Relaxed structures from a DFT study of NiCp2 adsorbed on Ni/Si-terminated NiSi(111) precovered with 2.6 H per nm²

They can include metastable forms and reference structures, such as a clean host or a free molecule. Learned potentials proposed many of the starting structures, and made any amorphous part.

A slab (C10H14Ni57Si64), relaxed in rev-vdW-DF2 with the first 68 atoms held:
145
Lattice="12.7812 0 0 -2.3901 12.0786 0 0 0 27.5" pbc="T T F"
Si 12.391 1.375 6
Si 5.402 4.395 6
Si 11.195 7.415 6
Si 4.207 10.434 6
Ni 7.761 0.351 6.214
Ni 0.773 3.371 6.214
Ni 6.566 6.391 6.214
Ni -0.422 9.41 6.214
Si 2.795 2.331 6.349
Si 8.588 5.351 6.349
Si 1.6 8.37 6.349
Si 7.393 11.39 6.349
Si 8.068 2.721 6.425
Si 1.08 5.741 6.425
Si 6.873 8.76 6.425
Si -0.115 11.78 6.425
Ni 10.09 1.681 6.56
Ni 3.102 4.701 6.56
Ni 8.895 7.721 6.56
Ni 1.907 10.74 6.56
Si 5.46 0.657 6.774
Si 11.253 3.677 6.774
Si 4.265 6.697 6.774
Si 10.058 9.716 6.774
Ni 4.741 2.824 7.511
Ni 10.534 5.844 7.511
Ni 3.546 8.863 7.511
Ni 9.339 11.883 7.511
Ni 1.213 1.257 7.78
Ni 7.007 4.277 7.78
Ni 0.018 7.296 7.78
Ni 5.811 10.316 7.78
Si 7.483 0.404 8.517
Si 0.494 3.424 8.517
Si 6.288 6.443 8.517
Si -0.701 9.463 8.517
Ni 8.646 2.4 8.731
Ni 1.658 5.42 8.731
Ni 7.451 8.439 8.731
Ni 0.463 11.459 8.731
Si 10.668 1.36 8.866
Si 3.16 1.75 8.942
Si 3.68 4.379 8.866
Si 8.953 4.77 8.942
Si 9.473 7.399 8.866
Si 1.965 7.789 8.942
Si 2.485 10.419 8.866
Si 7.758 10.809 8.942
Ni 5.182 0.71 9.077
Ni 10.975 3.73 9.077
Ni 3.987 6.749 9.077
Ni 9.78 9.769 9.077
Si 6.345 2.706 9.291
Si -0.643 5.725 9.291
Si 5.15 8.745 9.291
Si -1.838 11.765 9.291
Ni -0.167 1.853 10.028
Ni 5.627 4.873 10.028
Ni -1.362 7.892 10.028
Ni 4.432 10.912 10.028
Ni 9.087 0.286 10.296
Ni 2.099 3.305 10.296
Ni 7.892 6.325 10.296
Ni 0.903 9.345 10.296
Si 8.368 2.453 11.033
Si 1.38 5.472 11.033
Si 7.173 8.492 11.033
Si 0.185 11.512 11.033
Ni 3.733 1.441 11.249
Ni 8.328 10.5 11.24
Ni 9.52 4.46 11.27
Ni 2.532 7.492 11.283
Si 5.746 0.378 11.446
Si 11.533 3.381 11.437
Si 4.551 6.402 11.431
Si 10.35 9.433 11.42
Si 2.845 9.857 11.427
Si 11.027 0.785 11.47
Si 4.047 3.788 11.454
Si 9.834 6.824 11.459
Ni 6.079 2.735 11.596
Ni -0.931 5.753 11.581
Ni 4.869 8.774 11.577
Ni -2.12 11.802 11.578
Si 7.235 4.748 11.743
Si 6.041 10.779 11.737
Si 1.453 1.712 11.762
Si 0.234 7.754 11.76
Ni 0.701 3.891 12.573
Ni 6.485 6.937 12.568
Ni -0.496 9.935 12.58
Ni 7.622 0.897 12.7
Ni 2.941 5.348 12.813
Ni 8.746 8.383 12.818
Ni 1.748 11.378 12.833
Ni 9.916 2.338 12.861
Ni 3.294 9.433 13.617
Si 8.014 10.424 13.636
Ni 11.525 0.43 13.668
Si 3.423 1.376 13.653
Ni 4.545 3.465 13.654
Si 9.118 4.396 13.666
Ni 10.287 6.458 13.67
Si 2.144 7.366 13.668
Ni 1.053 1.589 13.923
Ni 6.81 4.716 13.889
Si -0.559 5.331 13.946
Ni -0.18 7.601 13.924
Ni 5.648 10.576 13.881
Si -1.694 11.404 13.946
Si 11.884 2.789 13.994
Si 4.854 5.837 14.018
Si 5.214 8.333 13.962
Si 10.675 8.832 13.99
Si 6.597 2.489 14.075
Si 3.645 11.72 14.079
Si 2.314 3.584 14.245
Si 9.309 0.511 14.25
Si 8.073 6.665 14.265
Si 1.097 9.613 14.255
H 9.167 0.693 15.738
H 2.061 3.908 15.697
H 7.814 6.999 15.711
H 0.806 9.88 15.709
C 6.08 0.339 15.928
C 6.54 1.821 15.943
H 7.554 1.968 16.343
H 4.431 11.747 16.396
C 4.778 0.365 16.675
C 5.469 2.524 16.724
C 4.294 1.707 16.797
H 5.459 3.61 16.837
H 1.75 11.562 16.759
H 3.268 2.03 16.967
Ni 5.373 1.33 18.343
H 7.959 1.557 19.509
H 4.33 11.225 19.56
C 6.915 1.373 19.748
C 6.265 0.11 19.775
C 4.889 0.327 20.141
C 5.933 2.372 20.075
H 6.113 3.443 20.123
H 1.741 11.632 20.242
C 4.699 1.718 20.359
H 3.767 2.202 20.637

A slab (C10H14Ni57Si64), relaxed in rev-vdW-DF2 with the first 68 atoms held:
145
Lattice="12.7812 0 0 -2.3901 12.0786 0 0 0 27.5" pbc="T T F"
Si 12.391 1.375 6
Si 5.402 4.395 6
Si 11.195 7.415 6
Si 4.207 10.434 6
Ni 7.761 0.351 6.214
Ni 0.773 3.371 6.214
Ni 6.566 6.391 6.214
Ni -0.422 9.41 6.214
Si 2.795 2.331 6.349
Si 8.588 5.351 6.349
Si 1.6 8.37 6.349
Si 7.393 11.39 6.349
Si 8.068 2.721 6.425
Si 1.08 5.741 6.425
Si 6.873 8.76 6.425
Si -0.115 11.78 6.425
Ni 10.09 1.681 6.56
Ni 3.102 4.701 6.56
Ni 8.895 7.721 6.56
Ni 1.907 10.74 6.56
Si 5.46 0.657 6.774
Si 11.253 3.677 6.774
Si 4.265 6.697 6.774
Si 10.058 9.716 6.774
Ni 4.741 2.824 7.511
Ni 10.534 5.844 7.511
Ni 3.546 8.863 7.511
Ni 9.339 11.883 7.511
Ni 1.213 1.257 7.78
Ni 7.007 4.277 7.78
Ni 0.018 7.296 7.78
Ni 5.811 10.316 7.78
Si 7.483 0.404 8.517
Si 0.494 3.424 8.517
Si 6.288 6.443 8.517
Si -0.701 9.463 8.517
Ni 8.646 2.4 8.731
Ni 1.658 5.42 8.731
Ni 7.451 8.439 8.731
Ni 0.463 11.459 8.731
Si 10.668 1.36 8.866
Si 3.16 1.75 8.942
Si 3.68 4.379 8.866
Si 8.953 4.77 8.942
Si 9.473 7.399 8.866
Si 1.965 7.789 8.942
Si 2.485 10.419 8.866
Si 7.758 10.809 8.942
Ni 5.182 0.71 9.077
Ni 10.975 3.73 9.077
Ni 3.987 6.749 9.077
Ni 9.78 9.769 9.077
Si 6.345 2.706 9.291
Si -0.643 5.725 9.291
Si 5.15 8.745 9.291
Si -1.838 11.765 9.291
Ni -0.167 1.853 10.028
Ni 5.627 4.873 10.028
Ni -1.362 7.892 10.028
Ni 4.432 10.912 10.028
Ni 9.087 0.286 10.296
Ni 2.099 3.305 10.296
Ni 7.892 6.325 10.296
Ni 0.903 9.345 10.296
Si 8.368 2.453 11.033
Si 1.38 5.472 11.033
Si 7.173 8.492 11.033
Si 0.185 11.512 11.033
Ni 8.345 10.5 11.231
Ni 3.729 1.439 11.256
Ni 9.506 4.468 11.267
Ni 2.537 7.492 11.283
Si 5.735 0.36 11.442
Si 11.529 3.394 11.428
Si 4.051 3.79 11.447
Si 4.545 6.414 11.404
Si 10.369 9.437 11.428
Si 11.024 0.796 11.478
Ni 6.057 2.719 11.547
Si 9.825 6.83 11.477
Si 2.861 9.827 11.456
Ni -0.933 5.766 11.593
Ni 4.895 8.777 11.586
Ni -2.123 11.805 11.586
Si 6.066 10.775 11.716
Si 1.445 1.713 11.758
Si 7.216 4.746 11.773
Si 0.245 7.757 11.766
Ni 0.697 3.888 12.569
Ni 6.45 6.958 12.614
Ni -0.468 9.933 12.593
Ni 7.622 0.905 12.658
Ni 2.909 5.301 12.796
Ni 8.736 8.411 12.834
Ni 1.773 11.36 12.83
Ni 9.92 2.366 12.851
Ni 4.53 3.401 13.649
Si 7.967 10.463 13.612
Ni 11.488 0.446 13.692
Si 3.362 1.316 13.656
Si 9.145 4.431 13.667
Ni 10.295 6.494 13.7
Si 2.233 7.38 13.678
Ni 3.404 9.41 13.674
Ni 5.634 10.686 13.837
Ni 1.023 1.57 13.917
Si 6.602 2.524 13.857
Si 4.8 5.775 13.909
Ni -0.128 7.606 13.938
Si 11.882 2.812 13.998
Ni 6.812 4.743 13.95
Si -0.548 5.341 13.955
Si 10.71 8.843 13.996
Si -1.741 11.386 13.955
Si 5.458 8.432 14.141
Si 3.647 11.733 14.117
Si 9.258 0.593 14.267
Si 2.3 3.547 14.257
Si 8.078 6.711 14.276
Si 1.166 9.614 14.27
H 5.811 0.257 15.483
H 9.016 0.845 15.735
H 2.047 3.876 15.705
H 0.898 9.921 15.721
C 6.189 8.099 15.982
C 7.49 7.248 16.061
H 5.337 7.603 16.477
H 7.336 6.307 16.613
C 6.58 9.398 16.635
C 8.473 8.168 16.748
C 8.008 9.522 16.695
H 5.897 10.252 16.661
H 8.601 10.436 16.746
H 9.523 7.893 16.869
Ni 7.411 8.755 18.348
H 5.598 6.978 19.665
C 6.357 7.736 19.843
H 8.264 6.558 19.925
H 5.174 9.648 19.866
C 7.756 7.518 19.981
C 6.136 9.148 19.951
C 8.39 8.788 20.236
C 7.387 9.787 20.238
H 9.455 8.945 20.389
H 7.539 10.853 20.38

A slab (C10H14Ni57Si64), relaxed in rev-vdW-DF2 with the first 68 atoms held:
145
Lattice="12.7812 0 0 -2.3901 12.0786 0 0 0 27.5" pbc="T T F"
Si 12.391 1.375 6
Si 5.402 4.395 6
Si 11.195 7.415 6
Si 4.207 10.434 6
Ni 7.761 0.351 6.214
Ni 0.773 3.371 6.214
Ni 6.566 6.391 6.214
Ni -0.422 9.41 6.214
Si 2.795 2.331 6.349
Si 8.588 5.351 6.349
Si 1.6 8.37 6.349
Si 7.393 11.39 6.349
Si 8.068 2.721 6.425
Si 1.08 5.741 6.425
Si 6.873 8.76 6.425
Si -0.115 11.78 6.425
Ni 10.09 1.681 6.56
Ni 3.102 4.701 6.56
Ni 8.895 7.721 6.56
Ni 1.907 10.74 6.56
Si 5.46 0.657 6.774
Si 11.253 3.677 6.774
Si 4.265 6.697 6.774
Si 10.058 9.716 6.774
Ni 4.741 2.824 7.511
Ni 10.534 5.844 7.511
Ni 3.546 8.863 7.511
Ni 9.339 11.883 7.511
Ni 1.213 1.257 7.78
Ni 7.007 4.277 7.78
Ni 0.018 7.296 7.78
Ni 5.811 10.316 7.78
Si 7.483 0.404 8.517
Si 0.494 3.424 8.517
Si 6.288 6.443 8.517
Si -0.701 9.463 8.517
Ni 8.646 2.4 8.731
Ni 1.658 5.42 8.731
Ni 7.451 8.439 8.731
Ni 0.463 11.459 8.731
Si 10.668 1.36 8.866
Si 3.16 1.75 8.942
Si 3.68 4.379 8.866
Si 8.953 4.77 8.942
Si 9.473 7.399 8.866
Si 1.965 7.789 8.942
Si 2.485 10.419 8.866
Si 7.758 10.809 8.942
Ni 5.182 0.71 9.077
Ni 10.975 3.73 9.077
Ni 3.987 6.749 9.077
Ni 9.78 9.769 9.077
Si 6.345 2.706 9.291
Si -0.643 5.725 9.291
Si 5.15 8.745 9.291
Si -1.838 11.765 9.291
Ni -0.167 1.853 10.028
Ni 5.627 4.873 10.028
Ni -1.362 7.892 10.028
Ni 4.432 10.912 10.028
Ni 9.087 0.286 10.296
Ni 2.099 3.305 10.296
Ni 7.892 6.325 10.296
Ni 0.903 9.345 10.296
Si 8.368 2.453 11.033
Si 1.38 5.472 11.033
Si 7.173 8.492 11.033
Si 0.185 11.512 11.033
Ni 9.527 4.463 11.246
Ni 3.728 1.446 11.285
Ni 2.535 7.486 11.252
Ni 8.33 10.499 11.251
Si 5.742 0.351 11.436
Si 11.548 3.396 11.422
Si 4.046 3.804 11.408
Si 4.534 6.415 11.434
Si 10.346 9.424 11.434
Si 11.027 0.788 11.464
Si 9.825 6.827 11.483
Si 2.865 9.814 11.492
Ni 6.065 2.726 11.573
Ni -0.931 5.768 11.587
Ni 4.892 8.765 11.586
Ni -2.127 11.794 11.582
Si 7.249 4.729 11.742
Si 6.04 10.783 11.728
Si 1.43 1.715 11.766
Si 0.257 7.754 11.764
Ni 7.676 0.9 12.563
Ni 0.699 3.897 12.584
Ni 6.423 6.918 12.648
Ni -0.483 9.929 12.586
Ni 9.943 2.358 12.824
Ni 2.93 5.318 12.79
Ni 1.757 11.361 12.834
Ni 8.698 8.386 12.857
Ni 4.485 3.367 13.594
Si 7.942 10.463 13.626
Ni 11.489 0.434 13.678
Si 3.332 1.315 13.671
Si 9.17 4.392 13.652
Ni 10.281 6.473 13.699
Si 2.216 7.381 13.656
Ni 3.434 9.432 13.714
Ni 1.018 1.576 13.935
Ni 6.829 4.549 13.886
Ni -0.154 7.622 13.922
Ni 5.622 10.78 13.868
Si -1.744 11.382 13.946
Si 6.419 2.296 13.954
Si 11.875 2.808 13.996
Si -0.535 5.364 13.953
Si 4.828 5.651 14.019
Si 10.68 8.835 13.984
Si 3.659 11.86 14.031
Si 5.642 8.552 14.101
Si 9.267 0.644 14.257
Si 2.301 3.591 14.262
Si 8.047 6.597 14.267
Si 1.166 9.591 14.259
H 4.543 6.213 15.386
H 9.012 0.953 15.712
H 2.05 3.918 15.711
H 0.897 9.89 15.712
C 6.303 8.152 15.96
C 7.492 7.15 16.056
H 5.393 7.77 16.448
H 7.219 6.227 16.59
C 6.84 9.398 16.607
H 6.265 10.327 16.623
C 8.27 9.344 16.707
C 8.564 7.943 16.769
H 8.968 10.18 16.775
H 9.57 7.543 16.911
Ni 7.54 8.654 18.34
H 5.085 7.969 19.598
H 7.167 6.247 19.803
C 6.12 8.229 19.805
C 7.211 7.327 19.911
C 6.631 9.561 20.012
H 6.042 10.474 19.981
C 8.395 8.103 20.182
H 9.397 7.701 20.308
C 8.023 9.472 20.288
H 8.693 10.305 20.481

A slab (C10H14Ni57Si64), relaxed in rev-vdW-DF2 with the first 68 atoms held:
145
Lattice="12.7812 0 0 -2.3901 12.0786 0 0 0 27.5" pbc="T T F"
Si 12.391 1.375 6
Si 5.402 4.395 6
Si 11.195 7.415 6
Si 4.207 10.434 6
Ni 7.761 0.351 6.214
Ni 0.773 3.371 6.214
Ni 6.566 6.391 6.214
Ni -0.422 9.41 6.214
Si 2.795 2.331 6.349
Si 8.588 5.351 6.349
Si 1.6 8.37 6.349
Si 7.393 11.39 6.349
Si 8.068 2.721 6.425
Si 1.08 5.741 6.425
Si 6.873 8.76 6.425
Si -0.115 11.78 6.425
Ni 10.09 1.681 6.56
Ni 3.102 4.701 6.56
Ni 8.895 7.721 6.56
Ni 1.907 10.74 6.56
Si 5.46 0.657 6.774
Si 11.253 3.677 6.774
Si 4.265 6.697 6.774
Si 10.058 9.716 6.774
Ni 4.741 2.824 7.511
Ni 10.534 5.844 7.511
Ni 3.546 8.863 7.511
Ni 9.339 11.883 7.511
Ni 1.213 1.257 7.78
Ni 7.007 4.277 7.78
Ni 0.018 7.296 7.78
Ni 5.811 10.316 7.78
Si 7.483 0.404 8.517
Si 0.494 3.424 8.517
Si 6.288 6.443 8.517
Si -0.701 9.463 8.517
Ni 8.646 2.4 8.731
Ni 1.658 5.42 8.731
Ni 7.451 8.439 8.731
Ni 0.463 11.459 8.731
Si 10.668 1.36 8.866
Si 3.16 1.75 8.942
Si 3.68 4.379 8.866
Si 8.953 4.77 8.942
Si 9.473 7.399 8.866
Si 1.965 7.789 8.942
Si 2.485 10.419 8.866
Si 7.758 10.809 8.942
Ni 5.182 0.71 9.077
Ni 10.975 3.73 9.077
Ni 3.987 6.749 9.077
Ni 9.78 9.769 9.077
Si 6.345 2.706 9.291
Si -0.643 5.725 9.291
Si 5.15 8.745 9.291
Si -1.838 11.765 9.291
Ni -0.167 1.853 10.028
Ni 5.627 4.873 10.028
Ni -1.362 7.892 10.028
Ni 4.432 10.912 10.028
Ni 9.087 0.286 10.296
Ni 2.099 3.305 10.296
Ni 7.892 6.325 10.296
Ni 0.903 9.345 10.296
Si 8.368 2.453 11.033
Si 1.38 5.472 11.033
Si 7.173 8.492 11.033
Si 0.185 11.512 11.033
Ni 9.536 4.445 11.239
Ni 2.532 7.484 11.248
Ni 3.716 1.453 11.303
Ni 8.325 10.514 11.291
Si 5.745 0.362 11.439
Si 11.028 0.799 11.413
Si 11.566 3.403 11.39
Si 4.042 3.814 11.424
Si 4.534 6.41 11.431
Si 10.332 9.418 11.433
Si 9.833 6.82 11.475
Si 2.847 9.834 11.456
Ni 6.061 2.727 11.577
Ni -0.927 5.765 11.59
Ni 4.871 8.773 11.592
Ni -2.126 11.786 11.564
Si 7.243 4.734 11.747
Si 6.032 10.789 11.745
Si 1.415 1.713 11.792
Si 0.259 7.75 11.763
Ni 7.686 0.904 12.58
Ni 0.717 3.895 12.565
Ni -0.492 9.92 12.565
Ni 6.399 6.937 12.667
Ni 9.987 2.333 12.84
Ni 2.945 5.342 12.814
Ni 1.737 11.387 12.821
Ni 8.718 8.365 12.858
Ni 11.467 0.336 13.566
Ni 4.49 3.391 13.616
Si 9.179 4.319 13.634
Si 2.209 7.409 13.646
Si 3.333 1.333 13.693
Ni 10.304 6.444 13.702
Ni 3.34 9.499 13.656
Si 7.894 10.399 13.678
Ni 6.832 4.558 13.901
Ni -0.153 7.614 13.924
Ni 5.603 10.764 13.896
Si -1.731 11.372 13.915
Ni 1.008 1.593 14.007
Si 6.418 2.308 13.958
Si 11.898 2.87 13.981
Si -0.499 5.353 13.96
Si 5.412 8.542 14.041
Si 10.692 8.832 13.997
Si 3.647 11.877 14.03
Si 4.821 5.662 14.089
Si 8.105 6.48 14.106
Si 9.291 0.615 14.267
Si 2.303 3.61 14.276
Si 1.112 9.615 14.254
H 0.026 2.219 15.215
H 9.055 0.955 15.717
H 2.073 3.995 15.716
H 0.846 9.933 15.704
C 4.76 6.416 15.909
C 5.305 7.868 15.899
H 3.713 6.346 16.243
H 4.596 8.595 16.328
C 6.591 7.788 16.665
H 7.283 8.631 16.726
C 5.737 5.688 16.794
C 6.975 6.415 16.862
H 5.665 4.611 16.96
H 7.967 6.025 17.089
Ni 5.898 6.944 18.356
H 3.26 7.457 19.321
H 5.111 9.428 19.486
C 4.293 7.346 19.639
C 5.267 8.379 19.727
H 4.475 5.138 20.027
C 4.94 6.12 20.011
C 6.497 7.803 20.208
C 6.287 6.415 20.402
H 7.423 8.344 20.383
H 7.023 5.693 20.744

A slab (C10H14Ni57Si64, net moment 1.6 μB), relaxed in rev-vdW-DF2 with the first 68 atoms held:
145
Lattice="12.7812 0 0 -2.3901 12.0786 0 0 0 27.5" pbc="T T F"
Si 12.391 1.375 6
Si 5.402 4.395 6
Si 11.195 7.415 6
Si 4.207 10.434 6
Ni 7.761 0.351 6.214
Ni 0.773 3.371 6.214
Ni 6.566 6.391 6.214
Ni -0.422 9.41 6.214
Si 2.795 2.331 6.349
Si 8.588 5.351 6.349
Si 1.6 8.37 6.349
Si 7.393 11.39 6.349
Si 8.068 2.721 6.425
Si 1.08 5.741 6.425
Si 6.873 8.76 6.425
Si -0.115 11.78 6.425
Ni 10.09 1.681 6.56
Ni 3.102 4.701 6.56
Ni 8.895 7.721 6.56
Ni 1.907 10.74 6.56
Si 5.46 0.657 6.774
Si 11.253 3.677 6.774
Si 4.265 6.697 6.774
Si 10.058 9.716 6.774
Ni 4.741 2.824 7.511
Ni 10.534 5.844 7.511
Ni 3.546 8.863 7.511
Ni 9.339 11.883 7.511
Ni 1.213 1.257 7.78
Ni 7.007 4.277 7.78
Ni 0.018 7.296 7.78
Ni 5.811 10.316 7.78
Si 7.483 0.404 8.517
Si 0.494 3.424 8.517
Si 6.288 6.443 8.517
Si -0.701 9.463 8.517
Ni 8.646 2.4 8.731
Ni 1.658 5.42 8.731
Ni 7.451 8.439 8.731
Ni 0.463 11.459 8.731
Si 10.668 1.36 8.866
Si 3.16 1.75 8.942
Si 3.68 4.379 8.866
Si 8.953 4.77 8.942
Si 9.473 7.399 8.866
Si 1.965 7.789 8.942
Si 2.485 10.419 8.866
Si 7.758 10.809 8.942
Ni 5.182 0.71 9.077
Ni 10.975 3.73 9.077
Ni 3.987 6.749 9.077
Ni 9.78 9.769 9.077
Si 6.345 2.706 9.291
Si -0.643 5.725 9.291
Si 5.15 8.745 9.291
Si -1.838 11.765 9.291
Ni -0.167 1.853 10.028
Ni 5.627 4.873 10.028
Ni -1.362 7.892 10.028
Ni 4.432 10.912 10.028
Ni 9.087 0.286 10.296
Ni 2.099 3.305 10.296
Ni 7.892 6.325 10.296
Ni 0.903 9.345 10.296
Si 8.368 2.453 11.033
Si 1.38 5.472 11.033
Si 7.173 8.492 11.033
Si 0.185 11.512 11.033
Ni 3.723 1.445 11.263
Ni 9.516 4.465 11.259
Ni 2.526 7.484 11.265
Ni 8.32 10.504 11.264
Si 5.742 0.37 11.429
Si 11.538 3.392 11.427
Si 4.548 6.41 11.429
Si 10.342 9.431 11.429
Si 11.023 0.789 11.467
Si 4.035 3.809 11.465
Si 9.829 6.829 11.463
Si 2.84 9.848 11.464
Ni 6.056 2.743 11.584
Ni -0.933 5.763 11.585
Ni 4.861 8.783 11.585
Ni -2.128 11.802 11.585
Si 1.437 1.717 11.761
Si 7.229 4.738 11.757
Si 0.24 7.758 11.762
Si 6.034 10.776 11.76
Ni 7.684 0.879 12.573
Ni 0.702 3.9 12.574
Ni 6.489 6.921 12.574
Ni -0.498 9.939 12.577
Ni 9.93 2.344 12.839
Ni 2.94 5.363 12.836
Ni 8.734 8.383 12.834
Ni 1.746 11.402 12.836
Si 9.145 4.394 13.643
Ni 11.485 0.427 13.682
Si 3.366 1.37 13.663
Ni 4.497 3.447 13.678
Ni 10.288 6.465 13.677
Si 2.165 7.408 13.664
Ni 3.3 9.485 13.676
Si 7.961 10.426 13.663
Ni 1.028 1.574 13.925
Si 6.442 2.329 13.942
Ni 6.81 4.604 13.92
Si -0.553 5.341 13.947
Ni -0.175 7.616 13.926
Si 5.237 8.361 13.95
Ni 5.619 10.635 13.924
Si -1.748 11.381 13.95
Si 11.882 2.799 13.992
Si 4.878 5.822 14.002
Si 10.674 8.837 14.003
Si 3.686 11.857 14.004
Si 9.262 0.568 14.258
Si 2.278 3.595 14.269
Si 8.067 6.62 14.262
Si 1.08 9.634 14.267
H 8.988 0.875 15.712
H 2.008 3.902 15.72
H 7.813 6.936 15.717
H 0.814 9.943 15.718
H 9.931 3.093 16.088
H 6.561 4.871 16.73
H 10.128 5.689 16.815
C 10.157 3.461 17.087
H 6.635 2.22 17.206
C 10.247 4.833 17.476
C 6.697 4.407 17.706
C 6.735 3.001 17.957
C 10.358 2.654 18.246
H 10.335 1.567 18.274
Ni 8.618 3.882 18.51
C 10.491 4.874 18.878
C 6.893 5.084 18.944
H 6.932 6.162 19.081
C 6.957 2.809 19.352
C 10.556 3.527 19.356
H 10.593 5.772 19.483
H 7.056 1.852 19.857
C 7.062 4.097 19.963
H 10.719 3.223 20.387
H 7.247 4.29 21.017
